Relaxed surfaces of MgZr3N4 (P63/mmc)

Miller indices refer to the conventional cell with roughly a = 3.2 Å, c = 21.1 Å. A slab's termination, or an adsorbate's site, needn't be the most stable one. Unless it was free, the lattice is the bulk crystal's, which may come from another functional.

A (10-19) slab (12 Mg, 48 N and 36 Zr atoms), relaxed in r2SCAN with the first 36 atoms held:
96
Lattice="3.2146 0 0 1.6073 32.7069 0 0 0 25.5875" pbc="T T F"
N 1.607 13.184 10.829
Zr 1.607 10.846 10.93
Mg 3.215 2.491 11.079
Zr 3.215 26.844 11.228
N 3.215 24.506 11.329
N 1.607 4.061 11.506
Zr 3.215 22.27 11.552
N 1.607 28.471 11.723
N 3.215 20.059 11.805
Zr 3.215 5.561 11.85
Mg 3.215 17.778 11.974
N 3.215 15.497 12.142
Zr 3.215 29.996 12.097
N 1.607 7.086 12.224
Zr 3.215 13.287 12.395
N 1.607 31.495 12.441
N 3.215 11.051 12.618
Zr 3.215 8.713 12.719
Mg 1.607 0.359 12.868
Zr 1.607 24.711 13.017
N 1.607 22.373 13.119
N 3.215 1.929 13.296
Zr 1.607 20.137 13.341
N 3.215 26.338 13.513
Zr 1.607 3.428 13.639
N 1.607 17.927 13.594
Mg 1.607 15.646 13.763
N 1.607 13.365 13.932
Zr 1.607 27.863 13.887
N 3.215 4.953 14.013
Zr 1.607 11.154 14.185
N 3.215 29.363 14.23
N 1.607 8.918 14.408
Zr 1.607 6.58 14.509
Mg 1.607 30.933 14.658
Zr 3.215 22.578 14.807
Mg 3.215 6.972 7.519
Zr 3.215 30.969 7.77
N 1.607 8.409 7.943
N 3.215 28.809 7.855
Zr 3.215 26.661 8.119
N 1.607 32.669 8.114
N 3.215 24.466 8.255
Zr 3.215 9.91 8.382
Zr 1.607 1.537 8.591
N 1.607 11.451 8.598
Mg 3.215 21.733 8.612
N 3.215 19.675 8.679
N 3.215 2.956 8.887
Zr 3.215 17.738 8.867
N 3.215 15.133 9.113
Zr 3.215 12.992 9.222
Mg 1.607 4.471 9.291
Zr 1.607 28.987 9.44
N 1.607 26.663 9.51
N 3.215 6.178 9.64
Zr 1.607 24.359 9.608
N 1.607 22.145 9.933
N 3.215 30.605 9.947
Zr 1.607 7.669 10.056
Mg 1.607 19.88 10.152
N 1.607 17.625 10.264
Zr 1.607 32.098 10.293
N 3.215 9.246 10.4
Zr 1.607 15.413 10.512
N 1.607 0.919 10.615
N 3.215 20.243 14.936
N 3.215 32.505 15.124
Zr 3.215 18.028 15.221
Zr 3.215 1.328 15.445
N 1.607 24.207 15.37
N 3.215 15.798 15.482
Mg 3.215 13.54 15.589
N 1.607 2.821 15.79
N 3.215 11.278 15.791
Zr 3.215 25.847 15.933
N 1.607 27.317 16.016
N 3.215 6.767 16.231
Zr 3.215 9.064 16.161
Zr 3.215 4.442 16.292
Mg 3.215 28.954 16.398
Zr 1.607 20.444 16.537
N 1.607 18.281 16.628
Zr 1.607 15.689 16.863
N 1.607 30.466 16.863
Mg 1.607 11.682 17.128
N 1.607 13.748 17.056
N 3.215 21.89 17.133
Zr 3.215 31.888 17.146
Zr 1.607 23.557 17.417
N 1.607 8.992 17.484
N 3.215 0.758 17.624
Zr 1.607 6.748 17.646
N 3.215 24.823 17.724
N 1.607 4.622 17.878
Zr 1.607 2.455 17.965

A (10-14) slab (10 Mg, 40 N and 30 Zr atoms), relaxed in r2SCAN:
80
Lattice="3.2146 0 0 0 23.7902 0 0 0 28.4264" pbc="T T F"
N 0 14.765 7.671
N 1.607 11.302 8.543
Zr 0 12.891 8.528
N 0 20.251 8.527
Zr 1.607 15.572 8.724
Zr 0 9.748 8.947
N 1.607 8.277 9.123
Mg 0 6.553 9.393
Zr 1.607 21.082 9.402
N 1.607 5.03 9.525
Mg 0 18.552 9.611
Zr 0 3.583 9.798
N 1.607 1.963 9.925
N 1.607 13.813 9.899
N 0 16.492 10.141
Zr 0 0.308 10.197
N 1.607 19.25 10.839
Zr 1.607 11.726 10.935
N 0 10.032 11.054
N 0 22.005 11.082
Zr 1.607 8.426 11.35
Zr 0 14.564 11.357
N 0 6.965 11.582
Mg 1.607 5.345 11.791
Mg 1.607 17.266 11.762
N 0 3.757 11.902
Zr 0 20.088 12.111
Zr 1.607 2.204 12.174
N 0 0.684 12.394
N 0 12.576 12.412
Zr 1.607 22.791 12.572
N 1.607 15.23 12.712
N 0 17.989 13.244
Zr 0 10.449 13.364
N 1.607 8.763 13.535
N 1.607 20.674 13.579
Zr 0 7.207 13.831
Zr 1.607 13.277 13.869
N 1.607 5.663 14.024
Mg 0 4.077 14.213
Mg 0 15.972 14.213
N 1.607 2.49 14.403
Zr 0 0.946 14.596
Zr 1.607 18.666 14.557
N 1.607 11.269 14.848
N 1.607 23.181 14.892
Zr 0 21.495 15.062
N 0 13.954 15.183
N 1.607 16.713 15.714
Zr 1.607 9.153 15.855
N 0 7.469 16.032
N 0 19.367 16.015
Zr 1.607 5.949 16.252
Zr 0 11.856 16.315
N 0 4.396 16.524
Mg 1.607 2.809 16.635
Mg 1.607 14.677 16.664
N 0 1.188 16.844
Zr 0 17.379 17.069
Zr 1.607 23.517 17.076
N 0 9.938 17.345
N 0 21.911 17.372
Zr 1.607 20.217 17.492
N 1.607 12.694 17.588
Zr 0 7.845 18.23
N 0 15.452 18.286
N 1.607 6.191 18.501
N 1.607 18.131 18.528
Zr 0 4.57 18.628
Mg 0 13.391 18.815
N 1.607 3.123 18.902
Mg 0 1.6 19.033
Zr 1.607 10.861 19.025
N 1.607 23.667 19.303
Zr 0 22.195 19.48
Zr 1.607 16.371 19.702
N 0 11.692 19.9
Zr 0 19.052 19.898
N 1.607 20.642 19.884
N 0 17.179 20.755
